Relaxed structures: Pnma Sb2Se3(100) on P4mm PbTiO3(100)

1 cell of Sb2Se3(100) on 3 of PbTiO3(100), with [010] along [001]; the film is strained by +3.5% and +0.4% in the plane and −1.5% along its normal. The learned potential PET-MAD placed the film on the substrate, for up to three pairs of terminations. DFT then relaxed up to 6 Å on each side of the interface, with the rest of the substrate held and the rest of the film rigid, and the same atoms of each slab alone.

The strained slab of Pnma Sb2Se3(100) alone (16 Sb and 24 Se atoms), relaxed in r2SCAN+rVV10:
40
Lattice="0 4.1329 0 -11.686 0 0 0 0 35.84" pbc="T T F"
Se -1.977 2.584 6.578
Se -10.683 0.516 7.391
Sb -3.657 0.52 7.375
Se -5.71 2.579 8.44
Sb -0.168 2.582 8.638
Sb -7.947 0.52 9.393
Se -2.744 0.516 9.769
Se -9.356 2.583 10.474
Sb -4.633 2.567 10.783
Se -6.449 0.515 11.559
Se -0.564 2.611 12.483
Sb -10.472 0.576 13.238
Se -3.493 0.55 13.477
Se -8.563 2.607 14.297
Sb -2.165 2.615 14.611
Sb -6.197 0.558 15.298
Se -11.515 0.563 15.61
Se -4.887 2.622 16.445
Sb -9.59 2.602 16.677
Se -7.814 0.564 17.424
Se -1.971 2.635 18.39
Sb -3.743 0.541 19.155
Se -10.726 0.555 19.383
Se -5.667 2.628 20.207
Sb -0.364 2.629 20.515
Sb -8.017 0.552 21.205
Se -2.707 0.54 21.531
Se -9.334 2.618 22.343
Sb -4.628 2.63 22.581
Se -6.405 0.543 23.331
Se -0.564 2.611 24.295
Sb -10.459 0.545 25.085
Se -3.499 0.541 25.349
Se -8.565 2.608 26.095
Sb -2.093 2.611 26.446
Sb -5.981 0.543 27.234
Se -11.573 0.541 27.411
Sb -9.486 2.615 28.485
Se -4.809 2.607 28.473
Se -7.807 0.545 29.289

The interface (45 O, 15 Pb, 16 Sb, 24 Se and 15 Ti atoms), relaxed in r2SCAN+rVV10:
115
Lattice="0 4.1329 0 -11.686 0 0 0 0 56" pbc="T T F"
O -11.683 2.51 6.565
O -7.788 2.51 6.565
O -3.892 2.51 6.565
O -9.738 0.468 6.675
O -5.842 0.468 6.675
O -1.947 0.468 6.675
Ti -9.741 2.236 6.754
Ti -5.845 2.236 6.754
Ti -1.95 2.236 6.754
Pb -7.791 0.076 8.419
Pb -3.896 0.076 8.419
Pb 0 0.076 8.419
O -9.738 2.512 8.564
O -5.843 2.512 8.564
O -1.948 2.512 8.564
O -9.74 0.462 10.529
O -5.844 0.462 10.529
O -1.949 0.462 10.529
Ti -9.745 2.227 10.549
Ti -5.849 2.227 10.549
Ti -1.954 2.227 10.549
O -7.79 2.549 10.527
O -3.894 2.549 10.527
O 0.001 2.549 10.527
Pb -7.791 0.016 12.463
Pb -3.895 0.016 12.463
Pb 0 0.016 12.463
O -9.738 2.542 12.463
O -5.843 2.542 12.463
O -1.948 2.542 12.463
O -9.738 0.443 14.41
O -5.843 0.443 14.41
O -1.948 0.443 14.41
Ti -9.738 2.231 14.41
Ti -5.843 2.231 14.41
Ti -1.948 2.231 14.41
O -7.791 2.542 14.41
O -3.895 2.542 14.41
O 0 2.542 14.41
Pb -7.791 0.016 16.358
Pb -3.895 0.016 16.358
Pb 0 0.016 16.358
O -9.738 2.542 16.358
O -5.843 2.542 16.358
O -1.948 2.542 16.358
O -9.738 0.443 18.306
O -5.843 0.443 18.306
O -1.948 0.443 18.306
Ti -9.738 2.231 18.306
Ti -5.843 2.231 18.306
Ti -1.948 2.231 18.306
O -7.791 2.542 18.306
O -3.895 2.542 18.306
O 0 2.542 18.306
O -9.737 2.556 20.245
O -5.844 2.552 20.242
O -1.95 2.553 20.24
Pb -11.675 4.127 20.22
Pb -7.805 4.121 20.214
Pb -3.881 4.126 20.209
O -9.763 0.441 22.239
O -5.845 0.427 22.233
O -1.939 0.433 22.237
Ti -5.827 2.211 22.222
Ti -1.949 2.216 22.24
O -7.79 2.557 22.218
O -3.889 2.571 22.197
O -0.008 2.58 22.202
Ti -9.739 2.224 22.266
Pb -7.707 3.997 24.046
O -9.777 2.588 24.108
O -5.815 2.569 24.08
O -1.95 2.568 24.099
Pb -3.888 3.957 24.098
Pb -0.019 3.983 24.06
Se -8.127 2.188 26.771
Sb -9.87 0.083 27.468
Se -5.19 0.139 27.556
Se -0.163 2.199 28.499
Sb -6.384 2.204 28.806
Sb -2.447 0.139 29.475
Se -8.923 0.133 29.861
Se -3.792 2.209 30.596
Sb -10.793 2.15 30.869
Se -0.918 0.133 31.629
Se -6.73 2.27 32.555
Sb -4.952 0.236 33.31
Se -9.659 0.21 33.549
Se -3.043 2.267 34.369
Sb -8.331 2.275 34.683
Sb -0.677 0.218 35.371
Se -5.995 0.223 35.683
Se -11.053 2.282 36.517
Sb -4.07 2.262 36.75
Se -2.294 0.224 37.497
Se -8.137 2.295 38.462
Sb -9.909 0.2 39.227
Se -5.206 0.214 39.455
Se -0.147 2.288 40.279
Sb -6.53 2.289 40.587
Sb -2.497 0.211 41.277
Se -8.873 0.2 41.604
Se -3.814 2.277 42.416
Sb -10.794 2.289 42.653
Se -0.885 0.203 43.404
Se -6.73 2.27 44.367
Sb -4.939 0.205 45.158
Se -9.665 0.201 45.422
Se -3.045 2.268 46.167
Sb -8.259 2.271 46.518
Sb -0.461 0.203 47.306
Se -6.054 0.201 47.484
Se -10.975 2.267 48.545
Sb -3.966 2.275 48.557
Se -2.287 0.205 49.361
